Relaxed crystal structures

YCu2O4 (C2/c), relaxed in r2SCAN:
{"group": "C2/c", "cell": {"a": 7.843, "b": 9.561, "c": 5.599, "beta": 133.68}, "sites": [["Y", "4e", 0, 0.3752, 0.25], ["Cu", "4a", 0, 0, 0], ["Cu", "4c", 0.25, 0.25, 0], ["O", "8f", 0.154, 0.1786, 0.1954], ["O", "8f", 0.2106, 0.425, 0.0995]]}

Cu4O(AsO4)2 (P-1), relaxed in r2SCAN:
{"group": "P-1", "cell": {"a": 6.386, "b": 7.708, "c": 8.275, "alpha": 99.44, "beta": 112.18, "gamma": 97.86}, "sites": [["Cu", "2i", 0.0946, 0.3534, 0.2328], ["Cu", "2i", 0.1441, 0.8795, 0.5856], ["Cu", "2i", 0.3468, 0.8323, 0.0516], ["Cu", "2i", 0.3797, 0.614, 0.7565], ["As", "2i", 0.1307, 0.2354, 0.8506], ["As", "2i", 0.4993, 0.7109, 0.4144], ["O", "2i", 0.0057, 0.9282, 0.345], ["O", "2i", 0.0332, 0.7671, 0.0287], ["O", "2i", 0.1689, 0.4419, 0.8133], ["O", "2i", 0.1971, 0.7803, 0.792], ["O", "2i", 0.2286, 0.3072, 0.4696], ["O", "2i", 0.3422, 0.7217, 0.5401], ["O", "2i", 0.3753, 0.1816, 0.9874], ["O", "2i", 0.3764, 0.5089, 0.2523], ["O", "2i", 0.5014, 0.1196, 0.6903]]}

Cu3Mn3O8 (C2/m), relaxed in r2SCAN:
{"group": "C2/m", "cell": {"a": 10.048, "b": 5.762, "c": 5.751, "beta": 122.27}, "sites": [["Cu", "2a", 0, 0, 0], ["Cu", "4i", 0.3834, 0, 0.1222], ["Mn", "2c", 0, 0, 0.5], ["Mn", "4f", 0.25, 0.25, 0.5], ["O", "4i", 0.2325, 0, 0.7145], ["O", "4i", 0.2634, 0, 0.3016], ["O", "8j", 0.0243, 0.2253, 0.2799]]}

CuSiO3 (R-3), relaxed in r2SCAN:
{"group": "R-3", "cell": {"a": 14.459, "c": 7.736}, "sites": [["Cu", "18f", 0.0102, 0.4089, 0.4448], ["Si", "18f", 0.0423, 0.825, 0.5372], ["O", "18f", 0.0166, 0.7173, 0.4304], ["O", "18f", 0.0573, 0.5543, 0.375], ["O", "18f", 0.0707, 0.1817, 0.4155]]}

Cu3Nb2O8 (P-1), relaxed in r2SCAN:
{"group": "P-1", "cell": {"a": 5.185, "b": 5.467, "c": 6.037, "alpha": 73.08, "beta": 82.57, "gamma": 66.14}, "sites": [["Cu", "1a", 0, 0, 0], ["Cu", "2i", 0.4613, 0.0685, 0.24], ["Nb", "2i", 0.2202, 0.542, 0.6538], ["O", "2i", 0.1711, 0.3112, 0.4008], ["O", "2i", 0.2384, 0.2021, 0.8987], ["O", "2i", 0.2655, 0.7448, 0.833], ["O", "2i", 0.3621, 0.7379, 0.3689]]}

Cu2GeO4 (I41/amd), relaxed in r2SCAN:
{"group": "I4_1/amd", "origin": 2, "cell": {"a": 5.557, "c": 9.805}, "sites": [["Cu", "8c", 0, 0, 0], ["Ge", "4b", 0, 0.25, 0.375], ["O", "16h", 0, 0.0094, 0.73]]}

LaCu2O4 (C2/c), relaxed in r2SCAN:
{"group": "C2/c", "cell": {"a": 8.201, "b": 9.746, "c": 5.843, "beta": 133.87}, "sites": [["La", "4e", 0, 0.3754, 0.25], ["Cu", "4a", 0, 0, 0], ["Cu", "4c", 0.25, 0.25, 0], ["O", "8f", 0.1504, 0.1757, 0.1761], ["O", "8f", 0.2261, 0.4221, 0.1117]]}

CuMnO3 (P-1), relaxed in r2SCAN:
{"group": "P-1", "cell": {"a": 4.789, "b": 4.912, "c": 5.168, "alpha": 65.8, "beta": 88.33, "gamma": 62.39}, "sites": [["Cu", "2i", 0.1418, 0.2235, 0.4377], ["Mn", "2i", 0.3423, 0.8127, 0.0254], ["O", "2i", 0.0473, 0.0027, 0.2407], ["O", "2i", 0.2974, 0.2531, 0.7762], ["O", "2i", 0.4165, 0.3657, 0.2197]]}

Cu2ScO4 (C2/c), relaxed in r2SCAN:
{"group": "C2/c", "cell": {"a": 7.529, "b": 9.366, "c": 5.391, "beta": 133.38}, "sites": [["Cu", "4a", 0, 0, 0], ["Cu", "4c", 0.25, 0.25, 0], ["Sc", "4e", 0, 0.3735, 0.25], ["O", "8f", 0.1613, 0.1799, 0.2172], ["O", "8f", 0.1965, 0.4262, 0.0949]]}

Cu3(AsO4)2 (P21/c), relaxed in r2SCAN:
{"group": "P2_1/c", "cell": {"a": 5.416, "b": 11.589, "c": 5.092, "beta": 111.84}, "sites": [["Cu", "2a", 0, 0, 0], ["Cu", "4e", 0.3559, 0.1639, 0.7488], ["As", "4e", 0.2352, 0.6147, 0.1088], ["O", "4e", 0.0417, 0.1845, 0.4079], ["O", "4e", 0.2306, 0.0106, 0.7913], ["O", "4e", 0.2792, 0.5823, 0.805], ["O", "4e", 0.493, 0.1881, 0.1709]]}

Cu2NiO4 (C2/c), relaxed in r2SCAN:
{"group": "C2/c", "cell": {"a": 7.217, "b": 9.683, "c": 5.229, "beta": 132.66}, "sites": [["Cu", "4a", 0, 0, 0], ["Cu", "4c", 0.25, 0.25, 0], ["Ni", "4e", 0, 0.4227, 0.25], ["O", "8f", 0.1858, 0.159, 0.6422], ["O", "8f", 0.1957, 0.4159, 0.7674]]}

Cu2MgO4 (I41/a), relaxed in r2SCAN:
{"group": "I4_1/a", "origin": 2, "cell": {"a": 5.368, "c": 9.313}, "sites": [["Cu", "8c", 0, 0, 0], ["Mg", "4b", 0, 0.25, 0.625], ["O", "16f", 0.1569, 0.0468, 0.8272]]}
